Relaxed structures from a DFT study of these cases:
- cleavage on the (100) plane of Cu (Fm-3m)
- the (100) surface of Cu (Fm-3m); cut between atomic planes 1.79 Å apart

They can include metastable forms, forms that only their symmetry keeps from distorting, and reference structures, such as a clean host or a free molecule. Many lattices were held, and may come from another functional. Learned potentials proposed many of the starting structures, and made any amorphous part.

The crystal (Cu), relaxed in r2SCAN with the lattice free:
{"group": "Fm-3m", "cell": {"a": 3.573}, "sites": [["Cu", "4a", 0, 0, 0]]}

A slab (9 Cu atoms), relaxed in r2SCAN with the first 3 atoms held:
9
Lattice="2.5267 0 0 0 2.5267 0 0 0 26.8" pbc="T T F"
Cu 2.524 0.001 11.611
Cu 1.261 1.264 13.397
Cu 2.524 0.001 15.184
Cu 1.268 1.271 6.293
Cu 0.001 0.004 8.025
Cu 1.263 1.266 9.821
Cu 1.259 1.262 16.974
Cu 2.521 2.524 18.77
Cu 1.254 1.257 20.502

The crystal (Cu), relaxed in PBEsol with the lattice free:
{"group": "Fm-3m", "cell": {"a": 3.563}, "sites": [["Cu", "4a", 0, 0, 0]]}

The crystal (Cu), relaxed in RPBE with the lattice free:
{"group": "Fm-3m", "cell": {"a": 3.673}, "sites": [["Cu", "4a", 0, 0, 0]]}
